Relaxed structures: BaCdOPo

Films of BaCdOPo with (11-20) faces were cut to different thicknesses. Each has the bulk's composition, and bare surfaces. Indices refer to the conventional cell of the ordered crystal (P63mc). The in-plane lattice was held at the bulk's, and all atoms relaxed.

The (11-20) surface of BaCdOPo (P63mc), 4.5 Å film, relaxed in HSE06:
16
Lattice="13.5939 0 0 0 7.7788 0 0 0 15.2275" pbc="T T F"
Po 4.031 1.379 5.955
Po 10.828 6.399 5.955
Ba 13.344 1.435 6.707
Ba 6.547 6.344 6.707
O 0.733 3.526 7.345
O 7.53 4.252 7.345
Cd 2.8 3.451 7.474
Cd 9.596 4.327 7.474
Cd 9.596 0.438 7.753
Cd 2.8 7.341 7.753
O 7.53 0.363 7.882
O 0.733 7.416 7.882
Ba 6.547 2.455 8.521
Ba 13.344 5.324 8.521
Po 10.828 2.51 9.273
Po 4.031 5.269 9.273

The (11-20) surface of BaCdOPo (P63mc), 4.5 Å film, relaxed in PBEsol:
16
Lattice="13.3178 0 0 0 7.7133 0 0 0 15.2275" pbc="T T F"
Po 3.971 1.383 5.962
Po 10.63 6.33 5.962
Ba 13.063 1.439 6.678
Ba 6.404 6.274 6.678
O 0.693 3.532 7.32
O 7.352 4.181 7.32
Cd 2.756 3.442 7.474
Cd 9.414 4.272 7.474
Cd 9.414 0.415 7.753
Cd 2.756 7.298 7.753
O 7.352 0.324 7.908
O 0.693 7.389 7.908
Ba 6.404 2.418 8.55
Ba 13.063 5.296 8.55
Po 10.63 2.473 9.266
Po 3.971 5.24 9.266

The (11-20) surface of BaCdOPo (P63mc), 4.5 Å film, relaxed in r2SCAN:
16
Lattice="13.5076 0 0 0 7.8031 0 0 0 15.2275" pbc="T T F"
Po 4.007 1.406 5.95
Po 10.761 6.397 5.95
Ba 13.262 1.461 6.67
Ba 6.509 6.342 6.67
O 0.717 3.568 7.338
O 7.471 4.235 7.338
Cd 2.788 3.489 7.47
Cd 9.542 4.314 7.47
Cd 9.542 0.412 7.757
Cd 2.788 7.391 7.757
O 7.471 0.333 7.89
O 0.717 7.47 7.89
Ba 6.509 2.441 8.557
Ba 13.262 5.362 8.557
Po 10.761 2.495 9.277
Po 4.007 5.308 9.277

The (11-20) surface of BaCdOPo (P63mc), 6.7 Å film, relaxed in HSE06:
24
Lattice="13.5939 0 0 0 7.7788 0 0 0 17.4551" pbc="T T F"
Po 3.793 1.005 6.094
Po 10.59 6.774 6.094
Ba 0.061 1.258 6.638
Ba 6.858 6.521 6.638
Cd 2.746 3.476 6.925
Cd 9.543 4.303 6.925
O 0.677 3.53 7.004
O 7.474 4.249 7.004
O 0.64 0.064 8.728
Cd 2.805 0.17 8.728
Po 10.844 2.512 8.728
Ba 6.692 2.636 8.728
Ba 13.489 5.142 8.728
Po 4.047 5.267 8.728
Cd 9.602 7.609 8.728
O 7.437 7.714 8.728
O 0.677 3.53 10.451
Cd 2.746 3.476 10.53
O 7.474 4.249 10.451
Cd 9.543 4.303 10.53
Ba 0.061 1.258 10.817
Ba 6.858 6.521 10.817
Po 3.793 1.005 11.361
Po 10.59 6.774 11.361

The (11-20) surface of BaCdOPo (P63mc), 6.7 Å film, relaxed in PBEsol:
24
Lattice="13.3178 0 0 0 7.7133 0 0 0 17.4551" pbc="T T F"
Po 3.74 1.008 6.123
Po 10.399 6.705 6.123
Ba 0.069 1.248 6.631
Ba 6.728 6.465 6.631
Cd 2.699 3.449 7
O 0.633 3.52 7.015
O 7.292 4.193 7.015
Cd 9.358 4.265 7
O 0.593 0.074 8.728
Cd 2.757 0.208 8.728
Po 10.657 2.438 8.728
Ba 6.524 2.579 8.728
Ba 13.182 5.135 8.728
Po 3.998 5.275 8.728
Cd 9.416 7.506 8.728
O 7.252 7.639 8.728
O 0.633 3.52 10.44
O 7.292 4.193 10.44
Cd 2.699 3.449 10.455
Cd 9.358 4.265 10.455
Ba 0.069 1.248 10.824
Ba 6.728 6.465 10.824
Po 3.74 1.008 11.332
Po 10.399 6.705 11.332

The (11-20) surface of BaCdOPo (P63mc), 6.7 Å film, relaxed in r2SCAN:
24
Lattice="13.5076 0 0 0 7.8031 0 0 0 17.4551" pbc="T T F"
Po 3.799 1.035 6.102
Po 10.553 6.768 6.102
Ba 0.051 1.271 6.62
Ba 6.805 6.532 6.62
Cd 2.727 3.491 6.958
O 0.657 3.553 7.004
O 7.411 4.25 7.004
Cd 9.481 4.312 6.958
O 0.63 0.08 8.728
Cd 2.798 0.203 8.728
Po 10.778 2.487 8.728
Ba 6.634 2.612 8.728
Ba 13.388 5.191 8.728
Po 4.025 5.316 8.728
Cd 9.552 7.6 8.728
O 7.384 7.723 8.728
Cd 2.727 3.491 10.497
O 0.657 3.553 10.451
O 7.411 4.25 10.451
Cd 9.481 4.312 10.497
Ba 0.051 1.271 10.835
Ba 6.805 6.532 10.835
Po 3.799 1.035 11.353
Po 10.553 6.768 11.353

The (11-20) surface of BaCdOPo (P63mc), 8.9 Å film, relaxed in HSE06:
32
Lattice="13.5939 0 0 0 7.7788 0 0 0 19.6826" pbc="T T F"
Po 3.554 1.01 5.612
Po 10.351 6.769 5.612
Ba 13.46 1.064 6.595
Ba 6.663 6.715 6.595
Cd 9.501 0.635 7.761
Cd 2.704 7.144 7.761
Cd 2.851 2.624 7.874
Cd 9.648 5.154 7.874
O 7.43 0.548 8.186
O 0.763 2.629 8.198
O 7.56 5.15 8.198
O 0.633 7.23 8.186
Po 10.779 2.795 9.111
Po 3.982 4.984 9.111
Ba 7.07 2.87 9.308
Ba 0.273 4.908 9.308
Ba 0.273 1.019 10.374
Ba 7.07 6.76 10.374
Po 3.982 1.094 10.571
Po 10.779 6.685 10.571
O 7.56 1.261 11.485
O 0.633 3.341 11.496
O 7.43 4.438 11.496
O 0.763 6.518 11.485
Cd 9.648 1.265 11.808
Cd 2.851 6.514 11.808
Cd 2.704 3.255 11.922
Cd 9.501 4.524 11.922
Ba 6.663 2.825 13.088
Ba 13.46 4.954 13.088
Po 10.351 2.879 14.071
Po 3.554 4.899 14.071

The (11-20) surface of BaCdOPo (P63mc), 8.9 Å film, relaxed in PBEsol:
32
Lattice="13.3178 0 0 0 7.7133 0 0 0 19.6826" pbc="T T F"
Po 3.507 1.009 5.655
Po 10.166 6.704 5.655
Ba 13.2 1.044 6.589
Ba 6.541 6.669 6.589
Cd 9.356 0.548 7.874
Cd 2.785 2.601 7.904
Cd 9.444 5.113 7.904
Cd 2.697 7.165 7.874
O 7.269 0.511 8.231
O 0.696 2.623 8.206
O 7.355 5.09 8.206
O 0.61 7.202 8.231
Po 10.564 2.782 9.158
Po 3.905 4.931 9.158
Ba 6.907 2.818 9.308
Ba 0.249 4.896 9.308
Ba 0.249 1.039 10.374
Ba 6.907 6.674 10.374
Po 3.905 1.075 10.525
Po 10.564 6.639 10.525
O 7.355 1.234 11.477
O 0.61 3.346 11.452
O 7.269 4.368 11.452
O 0.696 6.48 11.477
Cd 9.444 1.256 11.779
Cd 2.697 3.308 11.809
Cd 9.356 4.405 11.809
Cd 2.785 6.457 11.779
Ba 6.541 2.813 13.094
Ba 13.2 4.901 13.094
Po 10.166 2.848 14.028
Po 3.507 4.866 14.028

The (11-20) surface of BaCdOPo (P63mc), 8.9 Å film, relaxed in r2SCAN:
32
Lattice="13.5076 0 0 0 7.8031 0 0 0 19.6826" pbc="T T F"
Po 3.577 1.064 5.625
Po 10.33 6.739 5.625
Ba 13.355 1.119 6.584
Ba 6.601 6.684 6.584
Cd 9.443 0.572 7.77
Cd 2.689 7.231 7.77
Cd 2.844 2.643 7.906
Cd 9.598 5.16 7.906
O 7.369 0.493 8.192
O 0.753 2.671 8.212
O 7.507 5.132 8.212
O 0.615 7.31 8.192
Po 10.712 2.762 9.092
Po 3.958 5.041 9.092
Ba 7.004 2.834 9.293
Ba 0.25 4.969 9.293
Ba 0.25 1.067 10.39
Ba 7.004 6.736 10.39
Po 3.958 1.14 10.59
Po 10.712 6.664 10.59
O 7.507 1.231 11.47
O 0.615 3.408 11.491
O 7.369 4.395 11.491
O 0.753 6.572 11.47
Cd 9.598 1.258 11.777
Cd 2.844 6.545 11.777
Cd 2.689 3.329 11.913
Cd 9.443 4.474 11.913
Ba 6.601 2.782 13.098
Ba 13.355 5.021 13.098
Po 10.33 2.837 14.058
Po 3.577 4.966 14.058

The (11-20) surface of BaCdOPo (P63mc), 11.1 Å film, relaxed in HSE06:
40
Lattice="13.5939 0 0 0 7.7788 0 0 0 21.9101" pbc="T T F"
Po 3.67 0.931 5.884
Po 10.467 6.848 5.884
Ba 13.549 1.191 6.696
Ba 6.752 6.588 6.696
Cd 2.755 3.318 7.025
Cd 9.552 4.461 7.025
O 0.689 3.379 7.258
O 7.486 4.4 7.258
Cd 2.762 0.025 8.498
Cd 9.559 7.754 8.498
O 7.426 0.022 8.75
Po 10.852 2.582 8.69
Po 4.055 5.196 8.69
O 0.629 7.757 8.75
Ba 6.779 2.635 8.8
Ba 13.576 5.144 8.8
Po 3.942 1.196 10.955
Ba 0.181 1.321 10.955
O 0.664 3.915 10.955
Cd 2.787 3.885 10.955
O 7.461 3.864 10.955
Cd 9.584 3.894 10.955
Ba 6.978 6.458 10.955
Po 10.739 6.582 10.955
Ba 6.779 2.635 13.111
Ba 13.576 5.144 13.111
O 7.426 0.022 13.161
Po 10.852 2.582 13.22
Po 4.055 5.196 13.22
O 0.629 7.757 13.161
Cd 2.762 0.025 13.412
Cd 9.559 7.754 13.412
O 0.689 3.379 14.653
O 7.486 4.4 14.653
Cd 2.755 3.318 14.885
Cd 9.552 4.461 14.885
Ba 13.549 1.191 15.214
Ba 6.752 6.588 15.214
Po 3.67 0.931 16.026
Po 10.467 6.848 16.026

The (11-20) surface of BaCdOPo (P63mc), 11.1 Å film, relaxed in PBEsol:
40
Lattice="13.3178 0 0 0 7.7133 0 0 0 21.9101" pbc="T T F"
Po 3.636 0.947 5.939
Po 10.295 6.766 5.939
Ba 13.29 1.177 6.698
Ba 6.631 6.537 6.698
Cd 2.716 3.286 7.131
Cd 9.375 4.427 7.131
O 0.648 3.36 7.295
O 7.306 4.353 7.295
Cd 2.711 0.054 8.523
Cd 9.37 7.659 8.523
Po 10.662 2.522 8.729
Po 4.003 5.191 8.729
O 7.241 0.002 8.764
Ba 6.613 2.58 8.811
Ba 13.272 5.133 8.811
O 0.582 7.711 8.764
Po 3.871 1.207 10.955
Ba 0.179 1.338 10.955
O 7.265 3.8 10.955
Cd 9.384 3.832 10.955
O 0.606 3.913 10.955
Cd 2.725 3.881 10.955
Ba 6.838 6.375 10.955
Po 10.53 6.506 10.955
O 7.241 0.002 13.146
Ba 6.613 2.58 13.099
Ba 13.272 5.133 13.099
O 0.582 7.711 13.146
Po 10.662 2.522 13.181
Po 4.003 5.191 13.181
Cd 2.711 0.054 13.388
Cd 9.37 7.659 13.388
O 0.648 3.36 14.615
O 7.306 4.353 14.615
Cd 2.716 3.286 14.78
Cd 9.375 4.427 14.78
Ba 13.29 1.177 15.213
Ba 6.631 6.537 15.213
Po 3.636 0.947 15.971
Po 10.295 6.766 15.971

The (11-20) surface of BaCdOPo (P63mc), 11.1 Å film, relaxed in r2SCAN:
40
Lattice="13.5076 0 0 0 7.8031 0 0 0 21.9101" pbc="T T F"
Po 3.704 0.981 5.902
Po 10.457 6.822 5.902
Ba 13.468 1.204 6.664
Ba 6.714 6.599 6.664
Cd 2.745 3.342 7.063
Cd 9.499 4.461 7.063
O 0.674 3.4 7.259
O 7.428 4.403 7.259
Cd 2.749 0.061 8.497
Cd 9.503 7.743 8.497
O 0.614 0.004 8.738
Po 10.787 2.555 8.7
Po 4.034 5.248 8.7
O 7.368 7.799 8.738
Ba 6.711 2.611 8.785
Ba 13.464 5.192 8.785
Po 3.916 1.234 10.955
Ba 0.165 1.351 10.955
O 7.381 3.846 10.955
Cd 2.752 3.929 10.955
Cd 9.506 3.874 10.955
O 0.627 3.957 10.955
Ba 6.919 6.452 10.955
Po 10.67 6.569 10.955
Ba 6.711 2.611 13.126
Ba 13.464 5.192 13.126
O 0.614 0.004 13.172
Po 10.787 2.555 13.21
Po 4.034 5.248 13.21
O 7.368 7.799 13.172
Cd 2.749 0.061 13.413
Cd 9.503 7.743 13.413
O 0.674 3.4 14.651
O 7.428 4.403 14.651
Cd 2.745 3.342 14.847
Cd 9.499 4.461 14.847
Ba 13.468 1.204 15.246
Ba 6.714 6.599 15.246
Po 3.704 0.981 16.008
Po 10.457 6.822 16.008
